Relaxed structures: Cmcm NiB(010) on F-43m BAs(100)

5 cells of NiB(010) on 4 of BAs(100), with [201] along [011]; the film is strained by +4.0% and +2.2% in the plane and −2.0% along its normal. The learned potential PET-MAD placed the film on the substrate, for up to three pairs of terminations. DFT then relaxed up to 6 Å on each side of the interface, with the rest of the substrate held and the rest of the film rigid, and the same atoms of each slab alone.

The interface (40 As, 70 B and 30 Ni atoms), relaxed in r2SCAN+rVV10:
140
Lattice="6.7606 0 0 0 6.7606 0 0 0 48" pbc="T T F"
B 3.373 3.38 7.135
B 3.384 0 7.364
As 0.004 2.063 8.034
As 0.002 4.701 8.036
As 3.384 1.738 8.217
As 3.382 5.024 8.217
B 1.58 1.749 9.369
B 5.19 1.747 9.372
B 1.578 5.013 9.371
B 5.188 5.011 9.373
As 1.65 0.001 10.502
As 5.112 0 10.504
As 1.713 3.381 10.611
As 5.05 3.379 10.612
B 0 0 11.741
B 3.38 0 11.695
B 0.001 3.38 11.766
B 3.381 3.38 11.788
As 0 1.69 12.938
As 3.38 1.69 12.938
As 0 5.07 12.938
As 3.38 5.07 12.938
B 1.69 1.69 14.133
B 5.07 1.69 14.133
B 1.69 5.07 14.133
B 5.07 5.07 14.133
As 1.69 0 15.328
As 5.07 0 15.328
As 1.69 3.38 15.328
As 5.07 3.38 15.328
B 0 0 16.523
B 3.38 0 16.523
B 0 3.38 16.523
B 3.38 3.38 16.523
As 0 1.69 17.718
As 3.38 1.69 17.718
As 0 5.07 17.718
As 3.38 5.07 17.718
B 1.69 1.69 18.913
B 5.07 1.69 18.913
B 1.69 5.07 18.913
B 5.07 5.07 18.913
As 1.69 0 20.109
As 5.07 0 20.109
As 1.69 3.38 20.109
As 5.07 3.38 20.109
B 0 0 21.304
B 3.38 0 21.304
B 0 3.38 21.304
B 3.38 3.38 21.304
As 0 1.69 22.499
As 3.38 1.69 22.499
As 0 5.07 22.499
As 3.38 5.07 22.499
B 1.69 1.69 23.694
B 5.07 1.69 23.694
B 1.69 5.07 23.694
B 5.07 5.07 23.694
As 1.69 0 24.889
As 5.07 0 24.889
As 1.69 3.38 24.889
As 5.07 3.38 24.889
B 6.756 0 26.07
B 0.004 3.379 26.07
B 3.375 3.381 26.088
B 3.385 6.759 26.088
As 0 5.07 27.25
As 0 1.69 27.263
As 3.38 1.69 27.291
As 3.38 5.07 27.288
B 1.671 1.697 28.467
B 5.089 1.682 28.467
B 1.662 5.065 28.456
B 5.099 5.075 28.456
As 1.59 3.384 29.638
As 5.17 6.756 29.638
As 5.046 3.392 29.687
As 1.713 6.747 29.687
B 3.474 0.062 30.738
B 3.285 3.315 30.738
Ni 6.757 0.171 31.366
Ni 0.002 3.207 31.365
Ni 4.685 4.471 31.947
Ni 2.074 5.667 31.947
Ni 3.38 1.688 32.045
B 2.818 3.651 32.37
B 6.76 5.068 32.391
B 3.941 6.484 32.369
B 1.429 1.001 32.491
B 5.332 2.372 32.49
B 4.775 0.981 33.324
B 1.985 2.394 33.324
B 6.08 3.716 33.295
B 0.679 6.418 33.295
B 3.379 5.068 33.408
Ni 0 1.687 33.846
Ni 1.345 4.286 33.852
Ni 5.413 5.849 33.853
Ni 2.696 0.305 33.994
Ni 4.064 3.069 33.993
Ni 4.754 1.02 35.398
Ni 2.005 2.354 35.398
Ni 6.099 3.735 35.377
Ni 3.38 5.067 35.415
Ni 0.66 6.4 35.377
B 1.352 4.383 35.948
B 5.409 5.75 35.948
B 2.704 0.332 35.99
B 0 1.686 35.953
B 4.056 3.04 35.989
B 6.084 0.335 36.926
B 3.38 1.687 36.926
B 0.675 3.039 36.926
B 4.732 4.391 36.926
B 2.027 5.743 36.926
Ni 1.352 1.008 37.484
Ni 5.408 2.36 37.484
Ni 2.704 3.712 37.484
Ni 0 5.064 37.484
Ni 4.056 6.416 37.484
Ni 6.084 0.332 38.944
Ni 3.379 1.684 38.944
Ni 0.675 3.036 38.944
Ni 4.731 4.389 38.944
Ni 2.027 5.741 38.944
B 1.354 1.011 39.553
B 5.41 2.363 39.553
B 2.706 3.715 39.553
B 0.001 5.067 39.553
B 4.058 6.419 39.553
B 4.732 1.011 40.528
B 2.028 2.363 40.528
B 6.084 3.715 40.528
B 3.38 5.067 40.528
B 0.676 6.42 40.528
Ni 2.706 0.332 40.919
Ni 0.002 1.684 40.919
Ni 4.058 3.036 40.919
Ni 1.354 4.388 40.919
Ni 5.41 5.74 40.919

The slab of F-43m BAs(100) alone (40 As and 40 B atoms), relaxed in r2SCAN+rVV10:
80
Lattice="6.7606 0 0 0 6.7606 0 0 0 38.4" pbc="T T F"
B 3.373 3.38 7.619
B 3.384 0 7.848
As 0.004 2.063 8.518
As 0.002 4.701 8.52
As 3.384 1.738 8.701
As 3.382 5.024 8.7
B 1.58 1.749 9.853
B 5.19 1.747 9.856
B 1.578 5.013 9.855
B 5.188 5.011 9.857
As 1.65 0.001 10.986
As 5.112 0 10.987
As 1.713 3.381 11.094
As 5.05 3.379 11.095
B 0 0 12.225
B 3.38 0 12.178
B 0.001 3.38 12.25
B 3.381 3.38 12.272
As 0 1.69 13.422
As 3.38 1.69 13.422
As 0 5.07 13.422
As 3.38 5.07 13.422
B 1.69 1.69 14.617
B 5.07 1.69 14.617
B 1.69 5.07 14.617
B 5.07 5.07 14.617
As 1.69 0 15.812
As 5.07 0 15.812
As 1.69 3.38 15.812
As 5.07 3.38 15.812
B 0 0 17.007
B 3.38 0 17.007
B 0 3.38 17.007
B 3.38 3.38 17.007
As 0 1.69 18.202
As 3.38 1.69 18.202
As 0 5.07 18.202
As 3.38 5.07 18.202
B 1.69 1.69 19.397
B 5.07 1.69 19.397
B 1.69 5.07 19.397
B 5.07 5.07 19.397
As 1.69 0 20.592
As 5.07 0 20.592
As 1.69 3.38 20.592
As 5.07 3.38 20.592
B 0 0 21.787
B 3.38 0 21.787
B 0 3.38 21.787
B 3.38 3.38 21.787
As 0 1.69 22.983
As 3.38 1.69 22.983
As 0 5.07 22.983
As 3.38 5.07 22.983
B 1.69 1.69 24.178
B 5.07 1.69 24.178
B 1.69 5.07 24.178
B 5.07 5.07 24.178
As 1.69 0 25.373
As 5.07 0 25.373
As 1.69 3.38 25.373
As 5.07 3.38 25.373
B 0 3.392 26.576
B 3.38 3.389 26.567
B 0 6.748 26.576
B 3.38 6.752 26.567
As 0 1.69 27.725
As 3.38 1.69 27.718
As 0 5.07 27.814
As 3.38 5.07 27.788
B 1.677 1.69 28.937
B 5.084 1.69 28.936
B 1.717 5.07 29.037
B 5.043 5.07 29.037
As 1.641 0.033 30.203
As 5.117 0.033 30.202
As 1.642 3.346 30.203
As 5.118 3.346 30.203
B 3.38 0.846 30.821
B 3.38 2.533 30.822

The strained slab of Cmcm NiB(010) alone (30 B and 30 Ni atoms), relaxed in r2SCAN+rVV10:
60
Lattice="6.7606 0 0 0 6.7606 0 0 0 22.4" pbc="T T F"
Ni 6.082 0.333 6.728
Ni 3.378 1.685 6.728
Ni 0.674 3.037 6.728
Ni 4.73 4.389 6.728
Ni 2.026 5.741 6.728
B 1.35 1.008 7.101
B 5.407 2.361 7.101
B 2.703 3.713 7.101
B 6.759 5.065 7.101
B 4.055 6.417 7.101
B 4.73 1.009 8.072
B 2.026 2.361 8.072
B 6.082 3.713 8.072
B 3.378 5.065 8.072
B 0.674 6.417 8.072
Ni 2.703 0.332 8.698
Ni 6.759 1.684 8.698
Ni 4.055 3.036 8.698
Ni 1.35 4.388 8.698
Ni 5.407 5.74 8.698
Ni 4.731 1.008 10.145
Ni 2.026 2.36 10.145
Ni 6.083 3.712 10.145
Ni 3.379 5.064 10.145
Ni 0.674 6.416 10.145
B 2.703 0.331 10.724
B 6.76 1.683 10.724
B 4.055 3.035 10.724
B 1.351 4.388 10.724
B 5.407 5.74 10.724
B 6.083 0.332 11.682
B 3.378 1.684 11.682
B 0.674 3.036 11.682
B 4.73 4.388 11.682
B 2.026 5.74 11.682
Ni 1.351 1.005 12.24
Ni 5.407 2.357 12.24
Ni 2.703 3.709 12.24
Ni 6.759 5.061 12.24
Ni 4.055 6.413 12.24
Ni 6.082 0.329 13.7
Ni 3.378 1.681 13.7
Ni 0.674 3.034 13.7
Ni 4.73 4.386 13.7
Ni 2.026 5.738 13.7
B 1.353 1.008 14.309
B 5.409 2.36 14.309
B 2.705 3.712 14.309
B 0 5.064 14.309
B 4.057 6.416 14.309
B 4.731 1.008 15.284
B 2.027 2.36 15.284
B 6.083 3.712 15.284
B 3.379 5.064 15.284
B 0.675 6.417 15.284
Ni 2.705 0.329 15.674
Ni 0.001 1.681 15.674
Ni 4.057 3.033 15.674
Ni 1.353 4.385 15.674
Ni 5.409 5.737 15.674

The interface (40 As, 70 B and 30 Ni atoms), relaxed in r2SCAN+rVV10:
140
Lattice="6.7606 0 0 0 6.7606 0 0 0 48" pbc="T T F"
As 3.379 2.132 6.783
As 3.378 4.646 6.784
B 2.387 1.756 8.521
B 4.371 1.759 8.524
B 2.39 5.006 8.527
B 4.367 5.01 8.528
As 1.796 0.002 9.404
As 4.967 0.004 9.402
As 1.741 3.38 9.539
As 5.02 3.385 9.538
B 0 0.001 10.547
B 0 3.382 10.659
B 3.382 0.001 10.779
B 3.381 3.38 10.841
As 0.001 1.676 11.844
As 0.001 5.089 11.844
As 3.381 1.679 11.949
As 3.381 5.082 11.95
B 1.69 1.69 13.087
B 5.07 1.69 13.087
B 1.69 5.07 13.087
B 5.07 5.07 13.087
As 1.69 0 14.282
As 5.07 0 14.282
As 1.69 3.38 14.282
As 5.07 3.38 14.282
B 0 0 15.478
B 3.38 0 15.478
B 0 3.38 15.478
B 3.38 3.38 15.478
As 0 1.69 16.673
As 3.38 1.69 16.673
As 0 5.07 16.673
As 3.38 5.07 16.673
B 1.69 1.69 17.868
B 5.07 1.69 17.868
B 1.69 5.07 17.868
B 5.07 5.07 17.868
As 1.69 0 19.063
As 5.07 0 19.063
As 1.69 3.38 19.063
As 5.07 3.38 19.063
B 0 0 20.258
B 3.38 0 20.258
B 0 3.38 20.258
B 3.38 3.38 20.258
As 0 1.69 21.453
As 3.38 1.69 21.453
As 0 5.07 21.453
As 3.38 5.07 21.453
B 1.69 1.69 22.648
B 5.07 1.69 22.648
B 1.69 5.07 22.648
B 5.07 5.07 22.648
As 1.69 0 23.843
As 5.07 0 23.843
As 1.69 3.38 23.843
As 5.07 3.38 23.843
B 0 0 25.038
B 3.38 0 25.038
B 0 3.38 25.038
B 3.38 3.38 25.038
As 6.749 1.708 26.229
As 0.012 5.06 26.203
As 3.38 5.068 26.185
As 3.375 1.701 26.297
B 5.055 5.054 27.33
B 1.72 5.057 27.377
B 1.614 1.725 27.474
B 5.123 1.719 27.494
As 1.628 6.743 28.587
As 5.111 6.691 28.566
As 1.642 3.435 28.686
As 5.132 3.483 28.662
B 3.36 0.024 29.616
B 6.753 5.884 29.554
B 3.384 3.437 29.777
B 0.01 4.202 29.79
As 3.807 1.638 30.765
As 3.287 5.191 30.815
Ni 0.168 4.458 31.958
Ni 5.882 1.924 32.207
Ni 1.66 0.792 32.3
Ni 2.988 3.287 32.337
Ni 4.782 5.981 32.349
B 1.008 2.708 32.676
B 2.438 5.38 32.678
B 3.794 1.326 32.833
B 5.19 4.014 32.825
B 6.585 6.734 32.767
B 3.149 6.703 33.621
B 0.406 1.363 33.75
B 4.48 2.689 33.7
B 1.693 4.068 33.659
B 5.988 5.347 33.753
Ni 5.189 0.674 34.319
Ni 6.546 3.367 34.316
Ni 3.794 4.703 34.301
Ni 1.136 6.043 34.265
Ni 2.411 2.029 34.353
Ni 3.143 6.74 35.747
Ni 0.433 1.334 35.783
Ni 4.486 2.7 35.768
Ni 1.787 4.06 35.77
Ni 5.853 5.398 35.776
B 5.164 0.664 36.342
B 2.463 2.015 36.348
B 6.519 3.368 36.348
B 3.814 4.727 36.333
B 1.124 6.072 36.332
B 1.788 0.666 37.299
B 5.844 2.018 37.299
B 3.14 3.37 37.299
B 0.436 4.722 37.299
B 4.492 6.074 37.299
Ni 3.817 1.339 37.857
Ni 1.113 2.691 37.857
Ni 5.169 4.043 37.857
Ni 2.465 5.395 37.857
Ni 6.521 6.747 37.857
Ni 1.788 0.663 39.317
Ni 5.844 2.015 39.317
Ni 3.14 3.367 39.317
Ni 0.436 4.719 39.317
Ni 4.492 6.072 39.317
B 3.818 1.342 39.926
B 1.114 2.694 39.926
B 5.171 4.046 39.926
B 2.466 5.398 39.926
B 6.523 6.75 39.926
B 0.437 1.342 40.901
B 4.493 2.694 40.901
B 1.789 4.046 40.901
B 5.845 5.398 40.901
B 3.141 6.75 40.901
Ni 5.171 0.663 41.292
Ni 2.467 2.015 41.292
Ni 6.523 3.367 41.292
Ni 3.819 4.719 41.292
Ni 1.115 6.071 41.292

The slab of F-43m BAs(100) alone (40 As and 40 B atoms), relaxed in r2SCAN+rVV10:
80
Lattice="6.7606 0 0 0 6.7606 0 0 0 38.4" pbc="T T F"
As 3.379 2.132 7.065
As 3.378 4.646 7.066
B 2.387 1.756 8.803
B 4.371 1.759 8.806
B 2.39 5.006 8.809
B 4.367 5.01 8.81
As 1.796 0.002 9.686
As 4.967 0.004 9.684
As 1.741 3.38 9.822
As 5.02 3.385 9.82
B 0 0.001 10.829
B 0 3.382 10.941
B 3.382 0.001 11.061
B 3.381 3.38 11.123
As 0.001 1.676 12.126
As 0.001 5.089 12.126
As 3.381 1.679 12.231
As 3.381 5.082 12.232
B 1.69 1.69 13.369
B 5.07 1.69 13.369
B 1.69 5.07 13.369
B 5.07 5.07 13.369
As 1.69 0 14.565
As 5.07 0 14.565
As 1.69 3.38 14.565
As 5.07 3.38 14.565
B 0 0 15.76
B 3.38 0 15.76
B 0 3.38 15.76
B 3.38 3.38 15.76
As 0 1.69 16.955
As 3.38 1.69 16.955
As 0 5.07 16.955
As 3.38 5.07 16.955
B 1.69 1.69 18.15
B 5.07 1.69 18.15
B 1.69 5.07 18.15
B 5.07 5.07 18.15
As 1.69 0 19.345
As 5.07 0 19.345
As 1.69 3.38 19.345
As 5.07 3.38 19.345
B 0 0 20.54
B 3.38 0 20.54
B 0 3.38 20.54
B 3.38 3.38 20.54
As 0 1.69 21.735
As 3.38 1.69 21.735
As 0 5.07 21.735
As 3.38 5.07 21.735
B 1.69 1.69 22.93
B 5.07 1.69 22.93
B 1.69 5.07 22.93
B 5.07 5.07 22.93
As 1.69 0 24.125
As 5.07 0 24.125
As 1.69 3.38 24.125
As 5.07 3.38 24.125
B 0 0 25.32
B 3.38 0 25.32
B 0 3.38 25.32
B 3.38 3.38 25.32
As 6.733 1.69 26.531
As 3.406 5.07 26.468
As 6.76 5.071 26.505
As 3.385 1.69 26.562
B 1.75 5.07 27.624
B 1.645 1.69 27.713
B 5.049 5.071 27.693
B 5.094 1.69 27.817
As 1.683 3.4 28.877
As 1.683 6.74 28.876
As 5.038 3.423 28.99
As 5.038 6.718 28.99
B 0.02 4.247 29.662
B 0.02 5.894 29.663
B 3.341 3.398 30.165
B 3.34 6.745 30.164
As 2.805 1.691 31.137
As 2.688 5.072 31.231
